Relaxed surfaces of V5B6 (I41/amd)

Miller indices refer to the conventional cell with roughly a = 3.0 Å, c = 42.3 Å. A slab's termination, or an adsorbate's site, needn't be the most stable one. Unless it was free, the lattice is the bulk crystal's, which may come from another functional.

A (116) slab (72 B and 60 V atoms), relaxed in r2SCAN:
132
Lattice="4.2349 0 0 0 22.0806 0 0 0 25.6923" pbc="T T F"
B 3.184 0.261 7.326
B 2.11 11.301 7.326
V 1.12 0.843 7.533
B 0.054 4.364 7.473
V 4.174 11.883 7.533
B 1.005 15.405 7.473
B 1.052 8.374 7.574
B 0.007 19.414 7.574
V 2.201 4.943 7.662
V 3.092 15.983 7.662
B 1.043 10.037 7.804
B 0.015 21.078 7.804
V 3.183 9.255 7.885
V 2.111 20.295 7.885
V 3.234 2.399 8.006
B 1.11 3.068 7.998
V 2.059 13.439 8.006
B 4.183 14.108 7.998
V 0.057 6.518 8.124
B 2.174 7.198 8.071
V 1.002 17.558 8.124
B 3.119 18.239 8.071
B 0.009 10.616 9.296
B 1.05 21.656 9.296
B 2.152 3.705 9.439
B 3.142 14.745 9.439
V 3.188 0.235 9.513
B 3.186 7.774 9.512
V 2.106 11.276 9.513
B 2.107 18.815 9.512
V 0.036 4.363 9.649
V 1.022 15.403 9.649
V 1.071 8.61 9.827
V 4.222 19.65 9.827
V 1.082 1.806 9.958
V 4.212 12.846 9.958
V 2.139 5.941 10.082
B 3.18 9.427 10.051
V 3.155 16.981 10.082
B 2.113 20.467 10.051
B 3.2 2.453 10.177
B 2.093 13.493 10.177
B 0.018 6.592 10.297
B 1.041 17.632 10.297
B 2.129 10.017 11.346
B 3.165 21.057 11.346
B 0.017 3.11 11.478
V 0.001 10.659 11.537
B 1.042 14.15 11.478
V 1.058 21.7 11.537
B 1.075 7.171 11.58
B 4.219 18.211 11.58
V 2.133 3.759 11.671
V 3.161 14.8 11.671
V 3.194 7.995 11.834
V 2.1 19.036 11.834
V 3.177 1.197 11.995
V 2.117 12.238 11.995
V 0.01 5.339 12.131
B 1.07 8.82 12.081
V 1.049 16.379 12.131
B 4.224 19.86 12.081
B 1.062 1.84 12.193
B 4.232 12.88 12.193
B 2.131 5.971 12.32
B 3.163 17.011 12.32
B 0.014 9.409 13.372
B 1.045 20.45 13.372
B 2.114 2.499 13.5
B 3.179 13.54 13.5
B 3.187 6.56 13.611
V 2.127 10.041 13.562
B 2.106 17.6 13.611
V 3.166 21.081 13.562
V 4.234 3.142 13.697
V 1.059 14.182 13.697
V 1.076 7.384 13.859
V 4.218 18.425 13.859
V 1.043 0.58 14.021
V 0.016 11.62 14.021
B 3.192 8.209 14.112
B 2.101 19.249 14.112
B 3.16 1.23 14.214
V 2.118 4.72 14.155
B 2.134 12.27 14.214
V 3.176 15.761 14.155
B 0.011 5.363 14.346
B 1.047 16.403 14.346
B 2.136 8.788 15.395
B 3.158 19.829 15.395
B 4.211 1.886 15.515
B 1.083 12.927 15.515
B 1.063 5.953 15.641
V 0.021 9.439 15.61
B 4.231 16.993 15.641
V 1.038 20.479 15.61
V 2.094 2.534 15.734
V 3.2 13.574 15.734
V 3.189 6.77 15.866
V 2.105 17.81 15.866
V 2.154 11.017 16.043
V 3.14 22.057 16.043
V 4.223 4.104 16.18
B 1.069 7.606 16.18
V 1.071 15.144 16.18
B 4.225 18.646 16.18
B 1.024 0.635 16.254
B 0.034 11.675 16.254
B 2.126 4.764 16.396
B 3.167 15.804 16.396
B 0.057 8.182 17.621
V 2.174 8.862 17.568
B 1.002 19.222 17.621
V 3.119 19.902 17.568
B 2.066 1.272 17.694
V 4.177 1.941 17.686
B 3.228 12.312 17.694
V 1.117 12.981 17.686
V 1.065 6.125 17.807
V 4.228 17.165 17.807
B 3.161 5.343 17.889
B 2.133 16.383 17.889
V 0.084 10.437 18.03
V 0.975 21.477 18.03
B 3.169 7.006 18.119
B 2.124 18.046 18.119
V 2.056 3.496 18.16
B 2.172 11.016 18.219
V 3.237 14.537 18.16
B 3.122 22.056 18.219
B 4.227 4.079 18.366
B 1.066 15.119 18.366

A (114) slab (60 B and 50 V atoms), relaxed in r2SCAN with the first 42 atoms held:
110
Lattice="4.2349 0 0 2.1175 21.567 0 0 0 25.0111" pbc="T T F"
V 1.059 9.328 10.564
B 2.117 4.434 10.664
B 3.176 10.175 10.734
V 4.235 5.091 10.795
B 1.059 0.309 10.917
V 3.176 0.959 11.047
V 2.117 6.706 11.119
B 4.235 7.356 11.249
V 1.059 2.574 11.371
B 4.235 19.057 11.432
B 3.176 3.231 11.502
V 2.117 19.904 11.602
B 5.294 15.01 11.702
V 3.176 15.667 11.833
B 4.235 20.751 11.772
B 2.117 10.885 11.955
V 4.235 11.535 12.086
V 5.294 17.282 12.157
B 3.176 17.932 12.287
V 2.117 13.15 12.409
B 1.059 8.065 12.471
B 4.235 13.807 12.541
V 3.176 8.912 12.64
B 4.235 4.018 12.74
B 1.059 9.76 12.81
V 2.117 4.675 12.871
B 5.294 21.46 12.994
V 1.059 0.543 13.124
V 4.235 6.29 13.195
B 2.117 6.94 13.325
V 3.176 2.158 13.447
B 2.117 18.641 13.509
B 1.059 2.815 13.579
V 4.235 19.488 13.678
B 3.176 14.594 13.778
B 2.117 20.335 13.848
V 5.294 15.251 13.91
B 4.235 10.469 14.032
V 2.117 11.119 14.162
V 3.176 16.866 14.233
B 5.294 17.516 14.363
V 4.235 12.734 14.485
B 4.246 19.906 7.329
B 5.244 15.888 7.604
V 2.113 20.693 7.614
V 3.093 16.476 7.743
B 4.211 21.526 7.653
B 2.108 11.779 7.838
B 3.137 18.753 7.948
V 4.17 12.381 7.985
V 5.26 18.096 8.055
B 4.189 14.64 8.245
V 2.064 13.975 8.315
B 1.04 8.887 8.359
B 5.272 10.567 8.433
B 4.273 4.895 8.631
V 3.174 9.797 8.589
B 3.197 0.795 8.678
V 2.181 5.487 8.778
V 1.083 1.354 8.997
B 2.159 7.769 8.982
V 4.275 7.096 9.089
V 3.213 3.012 9.337
B 1.09 3.642 9.275
B 2.115 19.465 9.356
B 3.149 15.406 9.621
V 4.23 20.311 9.573
B 2.109 21.176 9.695
V 5.266 16.08 9.773
B 4.24 11.284 9.863
V 2.102 11.958 10.016
V 3.165 17.685 10.065
B 5.287 18.352 10.216
V 4.217 13.565 10.313
B 3.174 8.475 10.358
B 2.101 14.229 10.474
B 3.171 7.659 14.547
B 2.124 13.408 14.622
V 1.056 8.493 14.698
B 2.098 3.6 14.804
B 3.172 9.355 14.92
V 4.215 4.269 14.961
B 3.173 21.02 15.071
V 3.153 0.157 15.186
V 2.1 5.87 15.263
B 4.237 6.547 15.415
V 1.025 1.742 15.498
B 3.145 2.422 15.654
B 4.246 18.207 15.742
V 2.111 19.077 15.728
V 3.215 14.835 15.932
B 5.325 14.178 16.004
B 4.211 19.884 16.075
V 4.275 10.732 16.189
V 5.35 16.44 16.244
B 2.156 10.062 16.295
B 3.18 17.031 16.409
V 2.18 12.343 16.505
B 4.269 12.932 16.648
V 3.171 8.032 16.687
B 1.034 7.264 16.843
B 1.038 8.941 16.913
B 4.177 3.188 17.023
V 2.055 3.86 16.96
B 5.275 20.723 17.14
V 3.107 21.358 17.201
V 4.165 5.449 17.29
B 2.103 6.052 17.44
V 3.087 1.334 17.52
B 1.015 1.959 17.676

A (001) slab (12 B and 10 V atoms), relaxed in r2SCAN with the first 12 atoms held:
22
Lattice="2.9945 0 0 0 2.9945 0 0 0 34.0601" pbc="T T F"
B 0 0 11.945
B 0 1.497 12.88
V 1.497 0 13.744
B 0 1.497 14.608
B 1.497 1.497 15.543
V 0 0 16.207
V 1.497 1.497 17.854
B 0 0 18.523
B 1.497 0 19.539
V 0 1.497 20.208
V 1.497 0 21.855
B 0 1.497 22.518
V 0 1.497 7.345
B 1.497 0 7.944
B 1.497 1.497 8.946
V 0 0 9.621
V 1.497 1.497 11.293
B 1.497 1.497 23.454
V 0 0 24.308
B 1.497 1.497 25.2
B 1.497 0 26.137
V 0 1.497 26.706

A (112) slab (60 B and 50 V atoms), relaxed in r2SCAN:
110
Lattice="4.2349 0 0 0 21.2529 0 0 0 24.7361" pbc="T T F"
B 3.188 1.758 7.321
B 4.223 12.385 7.321
V 1.12 2.386 7.446
V 2.056 13.012 7.446
V 3.264 3.943 7.596
B 1.107 4.588 7.618
V 4.147 14.569 7.596
B 2.069 15.215 7.618
B 0.022 0.612 8.034
B 3.154 11.238 8.034
B 3.161 9.566 8.116
B 0.015 20.193 8.116
V 1.06 10.49 8.262
V 2.116 21.116 8.262
B 2.174 5.586 8.595
B 1.002 16.213 8.595
V 0.058 6.189 8.828
B 0.047 8.503 8.83
V 3.118 16.815 8.828
B 3.129 19.129 8.83
V 2.171 7.858 8.983
V 1.005 18.485 8.983
B 1.055 1.458 9.399
B 2.121 12.084 9.399
V 3.193 2.149 9.486
V 4.218 12.775 9.486
V 1.09 3.757 9.643
V 2.086 14.384 9.643
B 3.203 4.452 9.693
B 4.209 15.079 9.693
B 1.06 9.337 10.127
B 2.116 19.963 10.127
V 3.18 10.213 10.28
V 4.231 20.839 10.28
B 2.119 0.433 10.358
B 1.057 11.06 10.358
B 0.017 5.33 10.839
B 3.16 15.956 10.839
V 2.132 6.014 10.886
V 1.044 16.64 10.886
V 0.011 7.649 11.032
V 3.165 18.276 11.032
B 2.125 8.327 11.114
B 1.051 18.954 11.114
B 3.17 1.255 11.52
B 0.007 11.882 11.52
V 1.062 1.922 11.589
V 2.115 12.548 11.589
V 3.185 3.552 11.734
V 4.226 14.179 11.734
B 1.065 4.231 11.801
B 2.111 14.858 11.801
B 3.184 9.138 12.27
B 4.227 19.764 12.27
V 1.073 9.994 12.368
V 2.103 20.62 12.368
B 4.227 0.223 12.466
B 3.184 10.849 12.466
B 2.111 5.129 12.935
B 1.065 15.756 12.935
V 4.226 5.808 13.002
V 3.185 16.435 13.002
V 2.115 7.439 13.147
V 1.062 18.065 13.147
B 0.007 8.105 13.216
B 3.17 18.732 13.216
B 1.051 1.033 13.622
B 2.125 11.66 13.622
V 3.165 1.711 13.704
V 0.011 12.338 13.704
V 1.044 3.347 13.851
B 3.16 4.031 13.897
V 2.132 13.973 13.851
B 0.017 14.657 13.897
B 1.057 8.928 14.378
B 2.119 19.554 14.378
V 3.18 9.774 14.456
V 4.231 20.401 14.456
B 2.116 0.024 14.609
B 1.06 10.65 14.609
B 4.209 4.908 15.043
B 3.203 15.535 15.043
V 2.086 5.603 15.093
V 1.09 16.23 15.093
V 4.218 7.212 15.25
V 3.193 17.839 15.25
B 2.121 7.903 15.337
B 1.055 18.529 15.337
V 1.005 1.502 15.753
V 2.171 12.129 15.753
B 3.129 0.858 15.906
V 3.118 3.172 15.908
B 0.047 11.484 15.906
V 0.058 13.798 15.908
B 1.002 3.774 16.141
B 2.174 14.401 16.141
V 1.06 9.498 16.474
V 2.116 20.124 16.474
B 3.161 10.421 16.62
B 0.015 21.047 16.62
B 3.154 8.749 16.702
B 0.022 19.375 16.702
B 2.069 4.772 17.119
V 4.147 5.418 17.14
B 1.107 15.399 17.119
V 3.264 16.044 17.14
V 2.056 6.975 17.29
V 1.12 17.602 17.29
B 4.223 7.602 17.415
B 3.188 18.229 17.415

A (110) slab (60 B and 50 V atoms), relaxed in r2SCAN with the first 33 atoms held:
110
Lattice="4.2349 0 0 -2.1175 21.1472 0 0 0 25.1473" pbc="T T F"
V 0 0 11.515
B 2.117 0.864 11.515
B 0 5.794 11.515
V 2.117 6.464 11.515
V 0 8.111 11.515
B 2.117 8.774 11.515
B 0 12.373 11.515
V 2.117 13.036 11.515
V 0 14.683 11.515
B 2.117 15.353 11.515
B 0 20.283 11.515
B 3.176 1.799 12.574
V 1.059 2.462 12.574
V 3.176 4.109 12.574
B 1.059 4.779 12.574
B 3.176 9.71 12.574
V 1.059 10.574 12.574
B -1.059 11.437 12.574
B 1.059 16.368 12.574
V -1.059 17.038 12.574
V 1.059 18.685 12.574
B -1.059 19.348 12.574
V 2.117 0 13.632
B 0 0.864 13.632
B 2.117 5.794 13.632
V 0 6.464 13.632
V 2.117 8.111 13.632
B 0 8.774 13.632
B 2.117 12.373 13.632
V 0 13.036 13.632
V 2.117 14.683 13.632
B 0 15.353 13.632
B 2.117 20.283 13.632
B 2.1 0.815 7.321
B 0.048 5.847 7.322
B 2.131 8.704 7.304
B 0.016 20.311 7.322
V 2.205 6.497 7.364
V 0.062 8.062 7.363
V -2.117 21.137 7.446
B 3.202 9.774 8.129
B 3.207 1.835 8.157
B 1.117 4.755 8.196
B -1.095 19.302 8.153
V 1.095 2.447 8.366
V 3.237 4.135 8.374
V 1.062 10.499 8.437
B -1.037 11.431 8.39
B 1.011 16.432 8.38
V -1.136 17.035 8.411
V 1.03 18.681 8.392
B 2.08 12.411 9.222
B -0.036 15.324 9.255
V 2.117 0.002 9.443
B -0.003 0.872 9.39
B 2.14 5.775 9.398
V 0.029 6.477 9.417
V 2.136 8.095 9.414
B -0.001 8.796 9.396
V -0.045 13.038 9.432
V 2.075 14.712 9.43
B 2.119 20.276 9.398
V 3.184 2.47 10.441
V 1.073 4.107 10.44
B 1.064 11.457 10.423
V -1.067 18.669 10.443
B 1.062 1.791 10.453
B 3.192 4.791 10.457
B 1.064 9.718 10.46
V -1.056 10.571 10.476
B -1.074 16.345 10.457
V 1.04 17.037 10.473
B 1.054 19.353 10.461
B 1.059 1.774 14.696
V 3.157 2.487 14.672
V 1.036 4.102 14.667
B 3.159 4.8 14.686
B 1.063 9.691 14.725
V -1.055 10.576 14.672
B 1.064 11.429 14.689
B -1.04 16.355 14.682
V 1.077 17.044 14.703
V -1.038 18.666 14.679
B 1.058 19.375 14.701
V 0.002 0 15.723
V 2.067 6.439 15.714
V -0.046 8.111 15.713
V 2.135 13.052 15.733
V 0.033 14.67 15.729
B 2.145 15.368 15.747
B -0.001 12.352 15.752
B 2.1 0.855 15.905
B -0.047 5.818 15.882
B 2.079 8.736 15.928
B 0.017 20.294 15.908
V 0.996 2.515 16.718
V 3.093 4.09 16.727
V 1.062 10.646 16.71
V -0.996 17.027 16.749
V 1.129 18.657 16.742
B 3.163 1.881 16.787
B 1.018 4.73 16.764
B 3.197 9.718 16.758
B -1.045 19.27 16.787
B 1.118 16.385 16.947
B -1.032 11.375 17.018
B 2.13 12.446 17.841
V 0.063 13.087 17.786
V 2.207 14.657 17.785
B 0.045 15.303 17.822

A (118) slab (72 B and 60 V atoms), relaxed in r2SCAN with the first 50 atoms held:
132
Lattice="4.2349 0 0 2.1175 22.7803 0 0 0 26.4864" pbc="T T F"
V 2.117 11.269 11.095
B 4.235 17.255 11.211
B 3.176 20.121 11.219
B 4.235 11.89 11.344
V 2.117 18.057 11.532
V 5.294 20.736 11.465
V 5.294 15.377 11.6
B 2.117 1.443 11.721
B 3.176 15.993 11.846
B 4.235 18.859 11.854
V 4.235 2.064 11.97
V 3.176 22.265 12.078
B 3.176 5.471 12.194
B 4.235 8.337 12.201
B 3.176 0.107 12.327
V 2.117 8.952 12.448
V 1.059 6.273 12.515
V 2.117 3.593 12.583
B 3.176 12.439 12.704
B 4.235 4.209 12.829
B 3.176 7.075 12.837
V 5.294 13.061 12.953
V 4.235 10.481 13.06
B 2.117 16.467 13.177
B 5.294 19.333 13.184
B 2.117 11.103 13.309
V 3.176 19.949 13.431
V 4.235 17.269 13.498
V 3.176 14.59 13.565
B 4.235 0.655 13.687
B 5.294 15.205 13.812
B 2.117 18.071 13.819
V 2.117 1.277 13.936
V 5.294 21.478 14.043
B 1.059 4.684 14.16
B 2.117 7.549 14.167
B 3.176 22.1 14.292
V 4.235 8.165 14.414
V 4.235 2.806 14.548
V 3.176 5.486 14.481
B 5.294 11.652 14.67
B 2.117 3.422 14.795
B 1.059 6.287 14.802
V 3.176 12.274 14.919
V 2.117 9.694 15.026
B 4.235 15.68 15.143
B 3.176 18.546 15.15
B 4.235 10.316 15.275
V 5.294 19.161 15.396
V 2.117 16.482 15.464
B 4.261 18.831 7.324
B 3.19 21.762 7.335
V 5.361 22.323 7.598
V 5.246 17.011 7.746
V 2.122 19.697 7.734
B 4.259 20.472 7.707
B 2.168 3.05 7.848
B 3.153 17.682 7.87
V 4.314 3.608 8.088
V 1.114 1.051 8.206
B 3.224 1.714 8.26
B 3.169 7.026 8.307
B 4.242 9.957 8.317
V 2.071 10.524 8.573
V 2.17 5.133 8.692
B 4.289 5.811 8.7
V 1.068 7.875 8.696
B 3.166 8.662 8.691
B 3.178 14.001 8.841
V 5.254 14.623 9.094
V 4.198 12.031 9.183
B 2.089 12.694 9.234
B 2.119 18.062 9.243
B 5.287 20.914 9.248
V 3.19 21.541 9.516
V 3.19 16.151 9.551
V 4.241 18.869 9.595
B 4.262 2.219 9.748
B 5.294 16.785 9.868
B 2.117 19.661 9.897
V 2.145 2.853 10.016
V 3.197 0.283 10.099
B 1.063 6.258 10.185
B 2.131 9.107 10.22
B 1.076 0.904 10.372
V 4.227 9.745 10.493
V 4.248 4.383 10.595
V 3.183 7.062 10.57
B 5.279 13.215 10.728
B 2.126 5.009 10.865
B 1.06 7.856 10.867
V 3.162 13.833 11.02
V 5.299 13.809 15.499
B 4.221 22.642 15.641
B 3.165 14.435 15.804
B 4.236 17.286 15.824
V 4.218 0.484 15.915
V 3.153 20.693 15.996
B 3.176 3.89 16.129
B 4.243 6.733 16.128
B 5.271 21.326 16.265
V 1.064 4.688 16.423
V 2.136 7.356 16.398
V 2.106 2.004 16.503
B 3.192 10.856 16.643
B 4.243 2.639 16.777
B 3.18 5.483 16.806
V 4.255 8.879 16.954
V 1.075 11.499 16.959
B 2.137 9.521 17.216
B 2.134 14.894 17.329
V 4.237 15.674 17.322
B 5.247 17.738 17.304
V 3.13 18.419 17.317
V 3.211 13.001 17.418
B 5.271 13.628 17.687
B 2.136 16.53 17.711
B 2.075 21.833 17.755
V 4.185 22.497 17.807
V 5.222 19.938 17.923
B 3.133 20.496 18.164
B 1.044 3.078 18.314
V 3.182 3.863 18.299
B 2.175 5.92 18.294
V 4.288 6.593 18.298
V 4.177 1.221 18.422
B 1.109 9.963 18.623
B 2.113 1.781 18.68
B 1.051 4.711 18.692
V 3.26 10.59 18.774
V 2.213 8.126 18.858
B 4.312 8.669 19.131
